Relaxed structures: Sr2TlAsI2

Biaxial strain was applied to Sr2TlAsI2 in the (0001) plane. Positive strain is tensile. Indices refer to the conventional cell of the ordered crystal (P-6m2). The atoms and the rest of the lattice relaxed, so that the only stress is the imposed one.

Sr2TlAsI2 (P-6m2), +0.75% biaxial strain in the (0001) plane, relaxed in PBE (GPAW):
{"group": "P-6m2", "cell": {"a": 4.601, "c": 12.917}, "sites": [["As", "1a", 0, 0, 0], ["I", "2i", "2/3", "1/3", 0.3181], ["Sr", "2h", "1/3", "2/3", 0.1328], ["Tl", "1d", "1/3", "2/3", 0.5]]}

Sr2TlAsI2 (P-6m2), +1.5% biaxial strain in the (0001) plane, relaxed in PBE (GPAW):
{"group": "P-6m2", "cell": {"a": 4.635, "c": 12.864}, "sites": [["As", "1a", 0, 0, 0], ["I", "2i", "2/3", "1/3", 0.3183], ["Sr", "2h", "1/3", "2/3", 0.1332], ["Tl", "1d", "1/3", "2/3", 0.5]]}

Sr2TlAsI2 (P-6m2), +2.25% biaxial strain in the (0001) plane, relaxed in PBE (GPAW):
{"group": "P-6m2", "cell": {"a": 4.669, "c": 12.811}, "sites": [["As", "1a", 0, 0, 0], ["I", "2i", "2/3", "1/3", 0.3185], ["Sr", "2h", "1/3", "2/3", 0.1335], ["Tl", "1d", "1/3", "2/3", 0.5]]}

Sr2TlAsI2 (P-6m2), +2.25% biaxial strain in the (0001) plane, other dimensions held, relaxed in PBE (GPAW):
{"group": "P-6m2", "cell": {"a": 4.669, "c": 12.971}, "sites": [["As", "1a", 0, 0, 0], ["I", "2i", "2/3", "1/3", 0.3182], ["Sr", "2h", "1/3", "2/3", 0.1325], ["Tl", "1d", "1/3", "2/3", 0.5]]}
